Relaxed structures from a DFT study of interstitial W at the 30° Shockley partial in Si (Fd-3m)

They can include metastable forms and reference structures, such as a clean host or a free molecule. Learned potentials proposed many of the starting structures, and made any amorphous part.

The defect in the dipole's cell (Si576W), relaxed in r2SCAN:
577
Lattice="20.5541 -18.8822 0.9265 19.5229 18.8822 -0.7957 0 0 15.3992" pbc="T T T"
Si 11.989 9.014 -0.319
Si 27.567 9.825 -0.264
Si 25.383 6.67 -0.176
Si 25.362 9.019 -0.184
Si 14.212 9.816 -0.2
Si 14.266 12.179 -0.174
Si 16.551 3.531 -0.085
Si 23.228 3.53 -0.074
Si 16.499 5.888 -0.15
Si 23.173 5.882 -0.125
Si 18.725 6.668 -0.122
Si 18.706 9.025 -0.135
Si 20.93 9.807 -0.133
Si 20.94 12.164 -0.102
Si 23.159 12.949 -0.13
Si 16.495 12.973 -0.098
Si 23.194 15.305 -0.065
Si 21.02 2.741 -0.047
Si 16.574 15.322 -0.048
Si 18.811 16.112 -0.018
Si 12.38 -0.412 0.141
Si 18.916 -0.397 0.081
Si 14.552 0.388 0.068
Si 21.12 0.387 0.06
Si 25.765 -2.746 0.245
Si 12.423 -2.779 0.266
Si 28.04 -6.672 0.423
Si 10.288 -6.035 0.436
Si 10.284 -3.727 0.437
Si 30.344 -3.411 0.352
Si 30.253 -5.874 0.535
Si 8.048 -6.726 0.556
W 32.554 -5.091 0.655
Si 5.877 -2.774 0.672
Si 32.594 -2.621 0.757
Si 5.951 -0.393 0.85
Si 3.787 0.409 0.942
Si 39.553 -0.402 1.067
Si 37.363 0.403 1.121
Si 4.063 2.763 1.164
Si 6.331 3.527 1.245
Si 32.832 -0.332 1.323
Si 6.375 5.89 1.322
Si 33.118 3.607 1.436
Si 33.134 5.947 1.481
Si 8.623 6.639 1.524
Si 28.701 6.718 1.608
Si 28.688 9.056 1.632
Si 10.886 9.806 1.583
Si 9.185 -0.625 1.718
Si 10.95 2.693 1.682
Si 30.906 2.881 1.653
Si 13.136 5.876 1.685
Si 26.506 5.895 1.736
Si 15.352 9.032 1.733
Si 13.174 3.514 1.764
Si 26.552 3.541 1.784
Si 19.842 5.881 1.811
Si 15.366 6.669 1.758
Si 22.06 6.664 1.8
Si 22.037 9.017 1.788
Si 17.585 9.813 1.783
Si 24.254 9.799 1.751
Si 24.254 12.148 1.777
Si 17.609 12.173 1.816
Si 19.839 12.954 1.832
Si 28.836 -0.392 1.93
Si 24.481 0.39 1.935
Si 17.68 2.744 1.863
Si 24.352 2.744 1.85
Si 19.898 3.527 1.867
Si 19.89 15.311 1.901
Si 22.114 16.107 1.885
Si 15.597 -0.4 2.042
Si 22.275 -0.4 1.975
Si 11.246 0.367 2.038
Si 17.803 0.391 2.003
Si 17.967 -16.111 2.097
Si 20.192 -15.316 2.08
Si 20.18 -3.534 2.112
Si 15.726 -2.754 2.128
Si 22.399 -2.752 2.114
Si 20.241 -12.959 2.152
Si 15.822 -12.156 2.205
Si 22.47 -12.177 2.169
Si 15.822 -9.807 2.23
Si 22.487 -9.818 2.198
Si 18.038 -9.025 2.193
Si 24.72 -9.04 2.248
Si 18.015 -6.672 2.18
Si 24.701 -6.678 2.227
Si 13.57 -5.905 2.244
Si 20.232 -5.889 2.17
Si 13.527 -3.552 2.193
Si 26.92 -3.523 2.208
Si 11.388 -9.064 2.349
Si 26.928 -5.883 2.328
Si 9.17 -2.884 2.329
Si 29.16 -2.724 2.256
Si 30.878 0.625 2.276
Si 29.205 -9.864 2.412
Si 11.375 -6.726 2.372
Si 31.438 -6.719 2.517
Si 6.942 -5.956 2.501
Si 6.961 -3.618 2.547
Si 33.701 -5.935 2.734
Si 33.775 -3.568 2.72
Si 7.255 0.364 2.698
Si 36.022 -2.787 2.801
Si 2.717 -0.406 2.861
Si 0.527 0.401 2.913
Si 36.293 -0.427 3.034
Si 34.143 0.406 3.156
Si 7.477 2.704 3.153
Si 34.206 2.782 3.318
Si 32.028 6.718 3.425
Si 9.747 3.428 3.54
Si 29.793 3.72 3.545
Si 9.752 5.817 3.483
Si 29.787 6.029 3.545
Si 11.993 9.012 3.542
Si 11.989 6.636 3.587
Si 27.582 9.81 3.585
Si 14.318 2.735 3.73
Si 27.657 2.764 3.709
Si 16.494 5.884 3.7
Si 23.183 5.882 3.722
Si 18.72 6.666 3.728
Si 25.394 6.673 3.67
Si 18.704 9.024 3.71
Si 25.368 9.023 3.664
Si 14.231 9.791 3.656
Si 20.929 9.808 3.716
Si 14.27 12.158 3.707
Si 20.947 12.165 3.745
Si 16.505 12.957 3.746
Si 23.169 12.951 3.718
Si 27.701 0.393 3.829
Si 21.028 2.742 3.8
Si 16.544 3.526 3.767
Si 23.236 3.528 3.773
Si 16.55 15.316 3.812
Si 23.216 15.308 3.781
Si 18.79 16.107 3.839
Si 18.957 -0.395 3.919
Si 25.526 -0.399 3.909
Si 14.439 0.385 3.95
Si 21.162 0.389 3.897
Si 21.276 -16.114 3.997
Si 16.89 -15.305 4.047
Si 23.518 -15.321 4.023
Si 19.057 -2.749 4.026
Si 12.226 -0.429 4.048
Si 16.92 -12.951 4.113
Si 23.575 -12.962 4.097
Si 19.139 -12.168 4.086
Si 19.146 -9.812 4.115
Si 21.37 -9.031 4.12
Si 21.347 -6.675 4.106
Si 16.903 -5.891 4.106
Si 23.572 -5.896 4.136
Si 16.85 -3.539 4.052
Si 23.531 -3.54 4.06
Si 12.415 -2.775 4.124
Si 25.754 -2.745 4.095
Si 25.818 -12.188 4.164
Si 12.509 -9.833 4.245
Si 25.845 -9.821 4.186
Si 14.713 -9.027 4.165
Si 14.693 -6.679 4.157
Si 28.086 -9.042 4.304
Si 28.092 -6.662 4.267
Si 10.245 -5.915 4.293
Si 10.225 -3.554 4.301
Si 30.35 -3.459 4.257
Si 8.046 -6.726 4.408
Si 30.326 -5.84 4.366
Si 5.919 -2.792 4.515
Si 32.628 -2.744 4.612
Si 6.132 -0.43 4.638
Si 3.925 0.392 4.746
Si 30.933 0.616 4.724
Si 32.981 -0.41 5.023
Si 39.494 -0.407 4.958
Si 37.301 0.393 5.019
Si 4.083 2.756 5.004
Si 6.346 3.519 5.079
Si 6.385 5.887 5.163
Si 33.134 3.621 5.26
Si 33.14 5.957 5.328
Si 30.934 2.869 5.376
Si 8.631 6.644 5.367
Si 10.873 9.84 5.432
Si 10.923 2.678 5.548
Si 13.128 5.862 5.541
Si 28.696 6.724 5.508
Si 28.687 9.06 5.506
Si 13.16 3.496 5.621
Si 26.544 3.544 5.633
Si 26.501 5.898 5.592
Si 15.363 6.653 5.614
Si 22.062 6.663 5.646
Si 15.36 9.014 5.591
Si 22.036 9.016 5.636
Si 17.59 9.803 5.635
Si 24.252 9.797 5.6
Si 24.251 12.145 5.631
Si 28.985 -0.359 5.687
Si 17.685 2.746 5.709
Si 24.346 2.745 5.708
Si 19.901 3.528 5.714
Si 19.845 5.883 5.658
Si 17.615 12.163 5.665
Si 19.844 12.952 5.679
Si 19.896 15.31 5.743
Si 22.124 16.107 5.725
Si 15.633 -0.4 5.847
Si 17.829 0.393 5.824
Si 24.445 0.391 5.829
Si 20.183 -15.318 5.937
Si 22.248 -0.401 5.853
Si 17.956 -16.118 5.955
Si 20.235 -12.96 6.005
Si 22.465 -12.173 6.022
Si 22.487 -9.814 6.049
Si 18.039 -9.023 6.045
Si 18.013 -6.671 6.035
Si 20.229 -5.89 6.024
Si 13.534 -3.555 6.041
Si 20.177 -3.535 5.963
Si 15.731 -2.754 5.97
Si 22.393 -2.754 5.966
Si 11.09 0.347 5.989
Si 15.827 -12.151 6.051
Si 15.823 -9.803 6.081
Si 24.721 -9.034 6.098
Si 24.711 -6.67 6.075
Si 13.576 -5.908 6.086
Si 26.921 -3.512 6.055
Si 29.16 -2.694 6.108
Si 11.388 -9.067 6.175
Si 11.379 -6.73 6.173
Si 26.943 -5.88 6.154
Si 29.201 -9.856 6.256
Si 31.437 -6.659 6.329
Si 9.144 -2.874 6.307
Si 6.937 -5.96 6.356
Si 6.944 -3.622 6.426
Si 33.681 -5.893 6.522
Si 33.726 -3.524 6.571
Si 35.991 -2.764 6.667
Si 2.779 -0.405 6.657
Si 0.586 0.399 6.722
Si 7.092 0.394 6.652
Si 36.152 -0.4 6.93
Si 9.142 -0.622 6.963
Si 33.943 0.419 7.037
Si 7.448 2.724 7.023
Si 34.159 2.782 7.166
Si 9.745 5.829 7.335
Si 32.029 6.721 7.274
Si 9.733 3.441 7.395
Si 29.851 3.548 7.38
Si 29.831 5.908 7.387
Si 11.984 6.649 7.433
Si 11.99 9.03 7.386
Si 27.566 9.825 7.436
Si 25.383 6.67 7.522
Si 25.362 9.019 7.515
Si 14.23 9.809 7.497
Si 14.258 12.177 7.513
Si 27.847 0.421 7.625
Si 14.332 2.734 7.578
Si 27.661 2.766 7.552
Si 16.552 3.53 7.618
Si 23.228 3.53 7.625
Si 16.502 5.885 7.554
Si 23.173 5.883 7.574
Si 18.726 6.667 7.579
Si 18.707 9.024 7.565
Si 20.931 9.806 7.568
Si 20.943 12.163 7.597
Si 23.161 12.949 7.57
Si 16.5 12.956 7.586
Si 23.194 15.305 7.635
Si 25.635 -0.395 7.727
Si 21.02 2.741 7.652
Si 16.556 15.316 7.652
Si 18.8 16.108 7.68
Si 21.29 -16.115 7.84
Si 12.381 -0.412 7.842
Si 18.915 -0.397 7.781
Si 14.553 0.387 7.769
Si 21.12 0.387 7.759
Si 16.862 -15.318 7.898
Si 23.53 -15.323 7.863
Si 23.581 -12.964 7.941
Si 19.131 -12.173 7.938
Si 16.841 -3.537 7.904
Si 23.531 -3.535 7.908
Si 19.049 -2.75 7.877
Si 25.757 -2.745 7.941
Si 16.909 -12.959 7.963
Si 25.824 -12.193 8.008
Si 19.146 -9.815 7.965
Si 25.845 -9.824 8.033
Si 14.707 -9.031 8.016
Si 21.37 -9.032 7.97
Si 14.682 -6.681 8.01
Si 21.352 -6.674 7.954
Si 16.892 -5.89 7.958
Si 23.578 -5.893 7.982
Si 12.423 -2.779 7.967
Si 12.493 -9.816 8.096
Si 28.084 -6.659 8.108
Si 10.288 -6.035 8.137
Si 10.285 -3.727 8.137
Si 30.328 -3.444 8.121
Si 28.083 -9.041 8.152
Si 30.318 -5.836 8.214
Si 8.048 -6.726 8.257
Si 5.878 -2.773 8.372
Si 32.597 -2.712 8.499
Si 5.952 -0.392 8.55
Si 3.788 0.41 8.642
Si 39.551 -0.406 8.766
Si 37.36 0.399 8.816
Si 4.064 2.764 8.864
Si 6.333 3.53 8.945
Si 32.819 -0.374 8.975
Si 6.377 5.895 9.021
Si 33.116 3.611 9.132
Si 33.134 5.949 9.179
Si 8.626 6.648 9.221
Si 28.701 6.719 9.309
Si 28.688 9.056 9.332
Si 10.873 9.844 9.284
Si 9.186 -0.624 9.418
Si 10.95 2.694 9.382
Si 30.907 2.876 9.351
Si 13.135 5.881 9.385
Si 26.505 5.897 9.436
Si 15.356 9.032 9.437
Si 24.351 2.745 9.55
Si 13.174 3.517 9.464
Si 26.549 3.544 9.483
Si 19.843 5.882 9.513
Si 15.366 6.669 9.461
Si 22.06 6.664 9.501
Si 22.037 9.017 9.49
Si 17.589 9.812 9.487
Si 24.254 9.799 9.451
Si 24.254 12.148 9.477
Si 17.611 12.172 9.511
Si 19.84 12.955 9.53
Si 28.828 -0.371 9.633
Si 24.478 0.392 9.635
Si 17.681 2.743 9.565
Si 19.898 3.527 9.568
Si 19.885 15.313 9.6
Si 22.112 16.107 9.583
Si 15.598 -0.401 9.743
Si 22.273 -0.4 9.674
Si 11.247 0.368 9.738
Si 17.803 0.39 9.704
Si 17.965 -16.114 9.795
Si 20.19 -15.318 9.778
Si 20.178 -3.535 9.81
Si 15.727 -2.754 9.828
Si 22.394 -2.753 9.812
Si 20.24 -12.961 9.851
Si 15.822 -12.156 9.904
Si 22.47 -12.178 9.869
Si 15.822 -9.807 9.93
Si 22.487 -9.818 9.898
Si 18.038 -9.025 9.893
Si 24.719 -9.039 9.946
Si 18.015 -6.672 9.88
Si 24.706 -6.677 9.923
Si 13.57 -5.905 9.944
Si 20.231 -5.889 9.87
Si 13.528 -3.552 9.893
Si 26.897 -3.526 9.906
Si 26.937 -5.889 10.003
Si 9.17 -2.884 10.029
Si 29.117 -2.7 9.968
Si 30.89 0.615 9.957
Si 29.2 -9.851 10.105
Si 11.388 -9.064 10.05
Si 11.375 -6.726 10.073
Si 31.44 -6.656 10.177
Si 6.942 -5.956 10.201
Si 6.962 -3.618 10.247
Si 33.687 -5.895 10.342
Si 33.742 -3.533 10.407
Si 7.257 0.366 10.398
Si 36.011 -2.769 10.51
Si 2.716 -0.406 10.559
Si 0.526 0.401 10.611
Si 36.288 -0.415 10.734
Si 34.124 0.39 10.823
Si 7.478 2.706 10.852
Si 34.201 2.769 11.007
Si 32.029 6.716 11.126
Si 9.748 3.433 11.238
Si 29.793 3.718 11.243
Si 9.752 5.825 11.181
Si 29.788 6.026 11.244
Si 11.983 9.036 11.243
Si 11.986 6.652 11.283
Si 27.582 9.811 11.285
Si 14.286 12.178 11.322
Si 14.319 2.735 11.429
Si 27.654 2.771 11.409
Si 16.494 5.886 11.403
Si 23.183 5.882 11.423
Si 18.72 6.668 11.429
Si 25.394 6.673 11.37
Si 18.703 9.026 11.415
Si 25.368 9.023 11.365
Si 14.225 9.804 11.357
Si 20.928 9.808 11.417
Si 20.941 12.166 11.447
Si 16.518 12.969 11.446
Si 23.165 12.951 11.418
Si 27.695 0.404 11.532
Si 21.028 2.742 11.501
Si 16.544 3.527 11.468
Si 23.236 3.528 11.474
Si 16.545 15.327 11.516
Si 23.215 15.309 11.479
Si 18.788 16.112 11.539
Si 18.958 -0.396 11.619
Si 25.524 -0.397 11.607
Si 14.44 0.385 11.649
Si 21.162 0.389 11.598
Si 21.276 -16.113 11.696
Si 16.884 -15.311 11.744
Si 23.518 -15.32 11.722
Si 19.058 -2.75 11.726
Si 12.227 -0.429 11.748
Si 16.918 -12.955 11.811
Si 23.576 -12.961 11.797
Si 19.137 -12.17 11.785
Si 19.145 -9.814 11.815
Si 21.369 -9.032 11.819
Si 21.349 -6.676 11.804
Si 16.903 -5.892 11.806
Si 23.574 -5.897 11.831
Si 16.85 -3.539 11.753
Si 23.521 -3.541 11.759
Si 12.416 -2.775 11.824
Si 25.739 -2.745 11.793
Si 25.819 -12.186 11.863
Si 12.509 -9.835 11.946
Si 25.846 -9.818 11.885
Si 14.714 -9.028 11.865
Si 14.693 -6.679 11.857
Si 30.336 -3.441 11.94
Si 28.086 -9.036 12.003
Si 28.094 -6.655 11.954
Si 10.245 -5.914 11.994
Si 10.225 -3.554 12.001
Si 8.046 -6.725 12.108
Si 30.326 -5.818 12.061
Si 5.918 -2.792 12.213
Si 32.611 -2.724 12.311
Si 6.131 -0.43 12.336
Si 3.924 0.392 12.445
Si 30.936 0.612 12.413
Si 32.985 -0.405 12.714
Si 39.493 -0.403 12.656
Si 37.3 0.401 12.719
Si 4.083 2.756 12.703
Si 6.346 3.519 12.778
Si 6.385 5.888 12.862
Si 33.136 3.61 12.957
Si 33.141 5.948 13.027
Si 30.935 2.864 13.072
Si 8.63 6.646 13.067
Si 10.873 9.85 13.148
Si 10.922 2.679 13.247
Si 13.127 5.866 13.235
Si 28.697 6.723 13.207
Si 28.688 9.059 13.206
Si 13.159 3.499 13.317
Si 26.544 3.546 13.336
Si 26.501 5.899 13.294
Si 15.359 6.663 13.312
Si 22.062 6.664 13.346
Si 15.351 9.029 13.295
Si 22.036 9.016 13.337
Si 17.585 9.809 13.338
Si 24.252 9.797 13.3
Si 24.249 12.145 13.33
Si 28.987 -0.36 13.379
Si 17.685 2.745 13.409
Si 24.347 2.745 13.408
Si 19.901 3.528 13.414
Si 19.845 5.882 13.359
Si 17.604 12.169 13.376
Si 19.837 12.953 13.382
Si 19.896 15.311 13.441
Si 22.124 16.108 13.423
Si 15.633 -0.401 13.547
Si 17.829 0.393 13.524
Si 24.446 0.391 13.53
Si 20.183 -15.316 13.636
Si 22.249 -0.402 13.554
Si 17.955 -16.113 13.654
Si 20.236 -12.959 13.704
Si 22.466 -12.173 13.721
Si 22.487 -9.813 13.748
Si 18.039 -9.025 13.745
Si 18.014 -6.672 13.734
Si 20.23 -5.89 13.723
Si 13.534 -3.556 13.741
Si 20.177 -3.536 13.665
Si 26.912 -3.51 13.747
Si 15.732 -2.754 13.67
Si 22.393 -2.754 13.668
Si 11.089 0.348 13.688
Si 15.827 -12.154 13.75
Si 15.823 -9.805 13.781
Si 24.721 -9.034 13.797
Si 24.711 -6.671 13.772
Si 13.576 -5.908 13.786
Si 26.944 -5.875 13.842
Si 29.146 -2.699 13.782
Si 11.388 -9.068 13.875
Si 11.379 -6.731 13.873
Si 29.204 -9.852 13.954
Si 31.435 -6.652 14.011
Si 9.143 -2.874 14.006
Si 6.936 -5.959 14.055
Si 33.74 -5.922 14.147
Si 6.943 -3.622 14.125
Si 33.722 -3.453 14.258
Si 35.995 -2.759 14.382
Si 2.778 -0.405 14.356
Si 0.586 0.402 14.421
Si 7.09 0.393 14.351
Si 36.16 -0.395 14.633
Si 9.141 -0.622 14.662
Si 33.946 0.404 14.739
Si 7.447 2.723 14.722
Si 34.158 2.772 14.869
Si 9.743 5.827 15.034
Si 32.031 6.717 14.973
Si 9.731 3.439 15.094
Si 29.853 3.546 15.077
Si 29.832 5.907 15.086
Si 11.983 6.64 15.131
Si 27.855 0.415 15.324
Si 14.332 2.735 15.276
Si 27.664 2.762 15.252
Si 25.641 -0.396 15.427
Si 21.29 -16.112 15.539
Si 16.86 -15.319 15.6
Si 23.531 -15.322 15.562
Si 23.581 -12.963 15.64
Si 19.131 -12.174 15.638
Si 16.841 -3.537 15.604
Si 23.537 -3.534 15.61
Si 19.05 -2.75 15.578
Si 16.908 -12.961 15.664
Si 25.824 -12.195 15.708
Si 19.145 -9.816 15.665
Si 25.844 -9.825 15.733
Si 14.708 -9.032 15.716
Si 21.37 -9.032 15.67
Si 14.682 -6.682 15.709
Si 21.354 -6.674 15.653
Si 16.893 -5.891 15.657
Si 23.581 -5.892 15.681
Si 12.494 -9.819 15.795
Si 28.089 -9.055 15.857
